Relaxed surfaces of TeTa8In (P4/nmm)

Miller indices refer to the conventional cell with roughly a = 3.4 Å, c = 33.9 Å. A slab's termination, or an adsorbate's site, needn't be the most stable one. Unless it was free, the lattice is the bulk crystal's, which may come from another functional.

A (001) slab (2 In, 16 Ta and 2 Te atoms), relaxed in r2SCAN+rVV10:
20
Lattice="3.4015 0 0 0 3.4015 0 0 0 44.9146" pbc="T T F"
Te 2.551 2.551 7.453
Ta 0.85 0.85 9.022
Ta 2.551 2.551 10.546
Ta 0.85 0.85 12.153
Ta 2.551 2.551 13.756
Ta 0.85 0.85 15.217
In 2.551 2.551 16.905
Ta 0.85 0.85 18.591
Ta 2.551 2.551 20.058
Ta 0.85 0.85 21.64
Ta 2.551 2.551 23.275
Ta 0.85 0.85 24.857
Ta 2.551 2.551 26.323
In 0.85 0.85 28.01
Ta 2.551 2.551 29.698
Ta 0.85 0.85 31.159
Ta 2.551 2.551 32.762
Ta 0.85 0.85 34.369
Ta 2.551 2.551 35.892
Te 0.85 0.85 37.462

A (111) slab (10 In, 80 Ta and 10 Te atoms), relaxed in r2SCAN+rVV10:
100
Lattice="4.8104 0 0 2.4052 33.3726 0 0 0 26.6591" pbc="T T F"
Te 4.81 2.445 6.722
Ta 2.405 3.513 7.718
In 4.81 11.092 7.654
Ta 4.81 4.997 7.883
Ta 2.405 6.452 8.05
Ta 4.81 8.006 8.115
Ta 2.405 9.421 8.131
Ta 2.405 12.7 8.355
In 2.405 21.963 8.38
Ta 4.81 14.179 8.476
Ta 2.405 15.638 8.617
Ta 4.81 17.314 8.724
Te 2.405 30.707 8.659
Ta 2.405 18.779 8.775
Ta 4.81 20.262 8.845
Ta 4.81 23.569 9.062
Ta 2.405 24.975 9.242
Ta 4.81 26.527 9.393
Ta 2.405 27.996 9.422
Ta 4.81 29.492 9.477
Te 2.405 1.524 9.73
Ta 4.81 3.07 9.938
Ta 2.405 4.613 10.187
Ta 4.81 6.245 10.353
Ta 2.405 7.827 10.434
Ta 4.81 9.341 10.434
In 2.405 10.895 10.578
Ta 4.81 12.468 10.575
Ta 2.405 13.954 10.813
Ta 4.81 15.523 10.917
Ta 2.405 17.125 11.021
Ta 4.81 18.695 11.118
Ta 2.405 20.201 11.08
In 4.81 21.765 11.282
Ta 2.405 23.328 11.356
Ta 4.81 24.83 11.559
Ta 2.405 26.411 11.696
Ta 2.405 29.619 11.723
Te 4.81 31.184 11.744
Ta 4.81 28.051 11.762
Te 4.81 1.317 12.325
Ta 2.405 2.808 12.43
Ta 4.81 4.359 12.538
Ta 2.405 6.012 12.653
Ta 4.81 7.672 12.768
Ta 2.405 9.133 12.868
In 4.81 10.749 12.977
Ta 2.405 12.333 13.083
Ta 4.81 13.775 13.175
Ta 2.405 15.343 13.277
Ta 4.81 16.989 13.382
Ta 2.405 18.557 13.484
Ta 4.81 20 13.577
In 2.405 21.583 13.683
Ta 4.81 23.2 13.791
Ta 2.405 24.66 13.891
Ta 4.81 26.321 14.006
Ta 2.405 27.974 14.121
Ta 4.81 29.525 14.229
Te 2.405 31.016 14.334
Te 2.405 1.149 14.915
Ta 4.81 2.714 14.937
Ta 2.405 4.281 14.897
Ta 4.81 5.921 14.963
Ta 2.405 7.502 15.1
Ta 4.81 9.005 15.303
In 2.405 10.568 15.377
Ta 2.405 13.637 15.541
Ta 4.81 12.132 15.579
Ta 4.81 15.208 15.638
Ta 2.405 16.809 15.742
Ta 4.81 18.379 15.846
Ta 2.405 19.864 16.084
In 4.81 21.438 16.081
Ta 2.405 22.991 16.225
Ta 4.81 24.505 16.225
Ta 2.405 26.087 16.306
Ta 4.81 27.719 16.472
Ta 2.405 29.263 16.721
Te 4.81 30.809 16.929
Ta 2.405 2.84 17.182
Ta 4.81 4.336 17.237
Ta 2.405 5.806 17.266
Ta 4.81 7.358 17.417
Ta 2.405 8.763 17.597
Ta 2.405 12.071 17.814
Ta 4.81 13.553 17.884
Ta 2.405 15.018 17.935
Te 4.81 1.626 18
Ta 4.81 16.694 18.043
Ta 2.405 18.153 18.183
In 4.81 10.369 18.279
Ta 4.81 19.633 18.304
Ta 4.81 22.911 18.528
Ta 2.405 24.326 18.544
Ta 4.81 25.88 18.609
Ta 2.405 27.335 18.776
Ta 4.81 28.82 18.941
In 2.405 21.241 19.006
Te 2.405 29.888 19.937

A (110) slab (10 In, 80 Ta and 10 Te atoms), relaxed in r2SCAN+rVV10:
100
Lattice="4.8104 0 0 0 33.2858 0 0 0 24.5209" pbc="T T F"
Te 2.405 2.478 6.613
Te 0 30.808 6.613
In 2.405 11.197 6.934
In 0 22.089 6.934
Ta 0 3.626 7.516
Ta 0 9.557 7.515
Ta 0 12.855 7.521
Ta 2.405 14.339 7.545
Ta 0 18.947 7.545
Ta 2.405 20.431 7.521
Ta 2.405 23.729 7.515
Ta 2.405 29.66 7.516
Ta 2.405 5.12 7.569
Ta 0 6.587 7.64
Ta 2.405 8.143 7.598
Ta 0 15.804 7.589
Ta 2.405 17.482 7.589
Ta 0 25.143 7.598
Ta 2.405 26.699 7.64
Ta 0 28.165 7.569
Te 0 1.782 9.662
Te 2.405 31.504 9.662
Ta 2.405 3.343 9.755
Ta 2.405 9.638 9.82
Ta 2.405 12.77 9.752
Ta 0 20.516 9.752
Ta 0 23.648 9.82
Ta 0 29.943 9.755
Ta 0 4.901 9.898
Ta 2.405 6.541 9.949
Ta 0 8.127 9.921
In 0 11.199 9.855
Ta 0 14.269 9.89
Ta 2.405 15.841 9.894
Ta 0 17.445 9.894
Ta 2.405 19.017 9.89
In 2.405 22.087 9.855
Ta 2.405 25.159 9.921
Ta 0 26.745 9.949
Ta 2.405 28.385 9.898
Te 2.405 1.763 12.26
Ta 0 3.259 12.26
Ta 2.405 4.813 12.26
Ta 0 6.469 12.26
Ta 2.405 8.133 12.26
Ta 0 9.598 12.26
In 2.405 11.217 12.26
Ta 0 12.803 12.26
Ta 2.405 14.248 12.26
Ta 0 15.82 12.26
Ta 2.405 17.466 12.26
Ta 0 19.038 12.26
Ta 2.405 20.482 12.26
In 0 22.069 12.26
Ta 2.405 23.688 12.26
Ta 0 25.152 12.26
Ta 2.405 26.817 12.26
Ta 0 28.473 12.26
Ta 2.405 30.026 12.26
Te 0 31.523 12.26
Ta 0 4.901 14.622
Ta 2.405 6.541 14.572
Ta 0 8.127 14.6
Ta 0 14.269 14.631
Ta 2.405 15.841 14.627
Ta 0 17.445 14.627
Ta 2.405 19.017 14.631
Ta 2.405 25.159 14.6
Ta 0 26.745 14.572
Ta 2.405 28.385 14.622
Ta 2.405 9.638 14.701
In 0 11.199 14.666
In 2.405 22.087 14.666
Ta 0 23.648 14.701
Ta 2.405 3.343 14.766
Ta 2.405 12.77 14.768
Ta 0 20.516 14.768
Ta 0 29.943 14.766
Te 0 1.782 14.859
Te 2.405 31.504 14.859
Ta 0 6.587 16.881
Ta 2.405 8.143 16.923
Ta 0 15.804 16.931
Ta 2.405 17.482 16.931
Ta 0 25.143 16.923
Ta 2.405 26.699 16.881
Ta 0 3.626 17.005
Ta 2.405 5.12 16.951
Ta 0 9.557 17.006
Ta 0 12.855 17
Ta 2.405 14.339 16.976
Ta 0 18.947 16.976
Ta 2.405 20.431 17
Ta 2.405 23.729 17.006
Ta 0 28.165 16.951
Ta 2.405 29.66 17.005
In 2.405 11.197 17.587
In 0 22.089 17.587
Te 2.405 2.478 17.908
Te 0 30.808 17.908

A (112) slab (10 In, 80 Ta and 10 Te atoms), relaxed in r2SCAN+rVV10:
100
Lattice="4.8104 0 0 0 33.6316 0 0 0 26.5701" pbc="T T F"
Te 2.405 2.187 6.645
Ta 0 3.164 7.729
In 2.405 21.842 7.748
Ta 0 17.158 7.787
Ta 2.405 18.675 7.862
Ta 2.405 4.628 8.024
Ta 0 20.04 8.063
Ta 0 6.06 8.324
In 2.405 10.71 8.302
Ta 2.405 7.604 8.519
Ta 0 23.386 8.541
Ta 0 9.022 8.68
Te 2.405 30.522 8.773
Ta 2.405 24.755 8.851
Ta 0 26.291 9.134
Ta 0 12.214 9.154
Ta 2.405 27.752 9.294
Ta 2.405 13.652 9.372
Ta 0 29.232 9.473
Te 0 1.002 9.557
Ta 0 15.13 9.655
Ta 2.405 16.741 9.792
Ta 2.405 2.523 9.899
Ta 0 18.299 10.174
Ta 0 4.038 10.284
Ta 2.405 19.826 10.256
Ta 2.405 5.653 10.594
In 0 21.372 10.589
Ta 0 7.22 10.817
Ta 2.405 22.925 10.804
Ta 2.405 8.727 10.952
Ta 0 24.403 11.141
In 0 10.268 11.241
Ta 2.405 11.844 11.391
Ta 2.405 25.97 11.42
Ta 0 27.594 11.627
Ta 0 13.287 11.731
Ta 2.405 29.158 11.725
Te 0 30.712 11.884
Ta 2.405 14.83 11.955
Te 2.405 0.563 12.118
Ta 0 16.418 12.234
Ta 0 2.037 12.358
Ta 2.405 17.955 12.478
Ta 2.405 3.574 12.601
Ta 0 19.4 12.707
Ta 0 5.214 12.861
In 2.405 20.97 12.96
Ta 2.405 6.862 13.123
Ta 0 22.57 13.214
Ta 0 8.31 13.357
Ta 2.405 24.018 13.447
In 2.405 9.909 13.61
Ta 0 25.665 13.709
Ta 0 11.48 13.863
Ta 2.405 27.306 13.969
Ta 2.405 12.925 14.092
Ta 0 28.842 14.212
Ta 0 14.461 14.336
Te 2.405 30.316 14.452
Ta 2.405 16.049 14.615
Te 0 0.168 14.686
Ta 2.405 1.721 14.845
Ta 0 17.593 14.839
Ta 0 3.286 14.943
Ta 2.405 4.909 15.15
Ta 2.405 19.035 15.179
In 0 20.611 15.329
Ta 0 6.476 15.429
Ta 2.405 22.152 15.618
Ta 2.405 7.954 15.766
Ta 0 23.659 15.753
In 0 9.507 15.981
Ta 2.405 25.226 15.976
Ta 2.405 11.054 16.314
Ta 0 26.841 16.286
Ta 0 12.581 16.396
Ta 2.405 28.357 16.671
Ta 2.405 14.138 16.778
Ta 0 15.75 16.915
Te 0 29.878 17.013
Ta 0 1.647 17.097
Ta 2.405 17.227 17.198
Ta 2.405 3.127 17.276
Ta 0 4.588 17.436
Ta 0 18.665 17.416
Ta 2.405 6.124 17.719
Te 2.405 0.357 17.797
Ta 0 21.857 17.89
Ta 0 7.493 18.029
Ta 2.405 23.275 18.051
Ta 0 24.819 18.246
In 2.405 20.169 18.268
Ta 0 10.84 18.507
Ta 2.405 26.252 18.546
Ta 2.405 12.205 18.709
In 2.405 9.037 18.822
Ta 0 13.721 18.783
Ta 0 27.716 18.841
Te 2.405 28.692 19.925

A (112) slab (10 In, 80 Ta and 10 Te atoms), relaxed in r2SCAN+rVV10 with the first 44 atoms held:
100
Lattice="4.8104 0 0 0 33.6316 0 0 0 28.7151" pbc="T T F"
Te 2.405 31.153 11.743
Ta 0 15.152 11.861
Ta 2.405 16.76 12.093
Te 0 0.759 12.211
Ta 0 18.326 12.32
Ta 2.405 2.318 12.436
Ta 2.405 19.78 12.53
Ta 0 3.83 12.655
In 0 21.445 12.77
Ta 2.405 5.417 12.884
Ta 2.405 23.112 13.011
Ta 0 7.005 13.114
Ta 0 24.562 13.221
Ta 2.405 8.455 13.323
Ta 2.405 26.151 13.45
In 0 10.123 13.564
Ta 0 27.738 13.68
Ta 2.405 11.788 13.805
Ta 2.405 29.249 13.898
Ta 0 13.242 14.015
Te 0 30.809 14.124
Ta 2.405 14.808 14.241
Ta 0 16.416 14.474
Te 2.405 0.415 14.591
Ta 2.405 17.982 14.7
Ta 0 1.974 14.817
Ta 0 19.436 14.91
Ta 2.405 3.486 15.035
In 2.405 21.101 15.151
Ta 0 5.073 15.265
Ta 0 22.768 15.392
Ta 2.405 6.661 15.494
Ta 2.405 24.218 15.601
Ta 0 8.111 15.704
Ta 0 25.807 15.831
In 2.405 9.779 15.945
Ta 2.405 27.394 16.06
Ta 0 11.444 16.185
Ta 0 28.905 16.279
Ta 2.405 12.898 16.395
Te 2.405 30.465 16.504
Ta 0 14.464 16.622
Ta 2.405 16.072 16.854
Te 0 0.071 16.972
Te 0 2.388 6.677
Ta 2.405 3.364 7.762
Ta 0 4.829 8.044
Ta 2.405 6.277 8.312
In 0 10.938 8.314
Ta 0 7.811 8.511
Ta 2.405 9.239 8.658
Ta 2.405 12.481 9.154
Ta 0 13.963 9.363
Te 2.405 1.241 9.63
Ta 2.405 15.418 9.627
Ta 0 17.137 9.847
Ta 0 2.749 9.968
Ta 2.405 18.625 10.048
In 2.405 21.856 10.041
Ta 0 20.08 10.226
Ta 2.405 4.264 10.306
Ta 0 5.865 10.596
Ta 0 23.509 10.685
Ta 2.405 7.431 10.802
Ta 0 8.945 10.927
Ta 2.405 24.898 10.965
In 2.405 10.493 11.232
Ta 0 26.496 11.206
Ta 0 12.093 11.324
Ta 2.405 28.045 11.39
Ta 0 29.523 11.646
Ta 2.405 13.574 11.68
Ta 0 17.649 17.035
Ta 2.405 1.7 17.069
Ta 0 3.179 17.325
Ta 2.405 19.131 17.391
Ta 2.405 4.727 17.51
In 0 20.73 17.483
Ta 0 6.326 17.75
Ta 2.405 22.278 17.788
Ta 0 23.792 17.913
Ta 2.405 7.714 18.031
Ta 2.405 25.358 18.119
Ta 0 26.96 18.409
Ta 2.405 11.143 18.489
In 0 9.368 18.674
Ta 0 12.598 18.667
Ta 2.405 28.474 18.748
Ta 2.405 14.087 18.868
Ta 0 15.805 19.088
Te 0 29.982 19.085
Ta 2.405 17.26 19.352
Ta 0 18.743 19.561
Ta 0 21.984 20.057
Ta 2.405 23.412 20.205
In 2.405 20.285 20.401
Ta 0 24.947 20.403
Ta 2.405 26.395 20.671
Ta 0 27.86 20.953
Te 2.405 28.835 22.038

A (113) slab (10 In, 80 Ta and 10 Te atoms), relaxed in r2SCAN+rVV10:
100
Lattice="4.8104 0 0 2.4052 34.0589 0 0 0 26.6538" pbc="T T F"
Te 2.405 0.756 6.949
In 4.81 21.015 7.484
Ta 2.405 11.594 7.932
Ta 2.405 22.793 8.028
Ta 4.81 1.66 8.091
Ta 4.81 12.937 8.327
Ta 2.405 3.1 8.49
Ta 4.81 23.978 8.452
Ta 2.405 14.3 8.657
Te 4.81 29.735 8.715
Ta 2.405 25.52 8.825
Ta 4.81 4.513 8.886
Ta 4.81 15.892 9.058
Ta 4.81 26.937 9.077
Ta 2.405 5.999 9.18
In 2.405 9.053 9.313
Ta 2.405 28.412 9.335
Ta 4.81 7.404 9.399
Ta 2.405 17.271 9.351
Ta 4.81 18.739 9.554
In 2.405 20.385 9.66
Te 2.405 33.447 9.767
Ta 4.81 10.695 9.888
Ta 2.405 0.88 10.211
Ta 4.81 21.982 10.314
Ta 2.405 12.177 10.484
Ta 4.81 2.378 10.701
Ta 2.405 23.445 10.672
Ta 4.81 13.737 10.93
Ta 2.405 3.966 11.129
Ta 4.81 25.007 11.087
Ta 2.405 15.312 11.314
Ta 4.81 5.549 11.45
Ta 2.405 26.622 11.388
Ta 4.81 16.886 11.648
Ta 4.81 28.178 11.575
Ta 2.405 7.05 11.662
Te 2.405 29.703 11.84
Ta 2.405 18.352 11.866
In 4.81 8.606 12.015
Ta 2.405 10.126 12.331
In 4.81 19.874 12.268
Te 4.81 32.865 12.285
Ta 4.81 0.249 12.624
Ta 2.405 21.442 12.571
Ta 4.81 11.557 12.71
Ta 4.81 22.889 12.945
Ta 2.405 1.777 12.968
Ta 2.405 13.133 13.107
Ta 4.81 3.411 13.339
Ta 2.405 24.534 13.314
Ta 4.81 14.811 13.547
Ta 2.405 5.055 13.708
Ta 4.81 26.167 13.685
Ta 2.405 16.387 13.944
Ta 2.405 27.695 14.03
Ta 4.81 6.502 14.082
Ta 4.81 17.819 14.322
In 2.405 8.07 14.386
Te 4.81 29.138 14.369
In 2.405 19.338 14.638
Ta 4.81 9.593 14.788
Te 2.405 32.3 14.814
Ta 2.405 11.058 15.006
Ta 4.81 20.894 14.992
Ta 4.81 33.825 15.078
Ta 2.405 22.395 15.204
Ta 4.81 1.322 15.266
Ta 4.81 12.632 15.34
Ta 4.81 23.978 15.525
Ta 2.405 2.937 15.567
Ta 2.405 14.207 15.723
Ta 4.81 4.499 15.982
Ta 2.405 25.566 15.952
Ta 4.81 15.767 16.169
Ta 2.405 5.962 16.339
Ta 4.81 27.064 16.443
Ta 2.405 17.249 16.766
Te 2.405 28.556 16.887
In 4.81 7.56 16.993
Ta 2.405 9.205 17.099
Ta 4.81 10.673 17.303
In 4.81 18.891 17.341
Ta 2.405 20.54 17.255
Ta 2.405 33.591 17.319
Ta 4.81 21.945 17.474
Ta 2.405 1.007 17.576
Ta 2.405 12.052 17.596
Ta 4.81 2.424 17.829
Ta 2.405 23.431 17.768
Te 4.81 32.268 17.939
Ta 4.81 13.644 17.997
Ta 2.405 3.966 18.202
Ta 4.81 24.844 18.164
Ta 2.405 15.007 18.327
Ta 4.81 5.151 18.626
Ta 2.405 26.284 18.563
Ta 4.81 16.35 18.722
In 2.405 6.929 19.169
Te 4.81 27.188 19.705

A (101) slab (8 In, 64 Ta and 8 Te atoms), relaxed in r2SCAN+rVV10:
80
Lattice="3.4015 0 0 0 33.4591 0 0 0 29.4745" pbc="T T F"
Ta 2.551 3.846 7.6
Ta 2.551 6.437 8.125
Ta 2.551 9.236 8.37
Te 0.85 1.776 8.623
Ta 2.551 12.208 8.627
Ta 2.551 15.023 9.011
Ta 2.551 18.247 9.144
In 2.551 21.742 9.134
Ta 0.85 4.61 9.544
Ta 2.551 25.1 9.745
Te 2.551 30.972 9.813
Ta 0.85 7.644 9.97
In 0.85 10.551 10.258
Ta 2.551 28.176 10.288
Ta 0.85 13.462 10.478
Ta 0.85 19.795 10.534
Ta 0.85 16.647 10.558
Ta 2.551 2.662 10.816
Ta 0.85 23.388 10.88
Ta 2.551 5.798 11.474
Ta 0.85 26.464 11.508
Ta 0.85 29.763 11.718
Ta 2.551 8.821 11.86
Te 0.85 0.869 12.232
Ta 2.551 11.936 12.15
Ta 2.551 14.986 12.21
Ta 2.551 18.212 12.232
In 2.551 21.45 12.347
Ta 0.85 3.881 12.805
Ta 2.551 24.692 12.84
Ta 2.551 27.974 13.338
Ta 0.85 7.127 13.356
Te 2.551 31.005 13.673
In 0.85 10.201 13.775
Ta 0.85 13.321 13.9
Ta 0.85 16.556 13.922
Ta 0.85 19.626 13.931
Ta 0.85 23.018 14.21
Ta 2.551 2.074 14.25
Ta 2.551 5.265 14.721
Ta 0.85 26.119 14.753
Ta 0.85 29.311 15.224
Ta 2.551 8.366 15.265
Ta 2.551 11.759 15.543
Ta 2.551 14.828 15.553
Ta 2.551 18.063 15.575
In 2.551 21.183 15.7
Te 0.85 0.38 15.802
Ta 0.85 3.41 16.137
Ta 2.551 24.258 16.119
Ta 0.85 6.693 16.635
Ta 2.551 27.503 16.669
In 0.85 9.934 17.127
Ta 0.85 13.173 17.243
Te 2.551 30.515 17.242
Ta 0.85 16.398 17.265
Ta 0.85 19.448 17.324
Ta 0.85 22.563 17.614
Ta 2.551 1.622 17.756
Ta 2.551 4.921 17.967
Ta 0.85 25.586 18.001
Ta 2.551 7.997 18.595
Ta 0.85 28.722 18.659
Ta 2.551 11.59 18.94
Ta 2.551 14.737 18.917
Ta 2.551 17.923 18.996
Ta 0.85 3.208 19.187
In 2.551 20.833 19.216
Ta 2.551 23.74 19.505
Te 0.85 0.412 19.661
Ta 0.85 6.285 19.73
Ta 2.551 26.774 19.93
In 0.85 9.643 20.34
Ta 0.85 13.137 20.331
Ta 0.85 16.361 20.463
Ta 0.85 19.177 20.847
Te 2.551 29.608 20.851
Ta 0.85 22.149 21.104
Ta 0.85 24.948 21.35
Ta 0.85 27.538 21.874
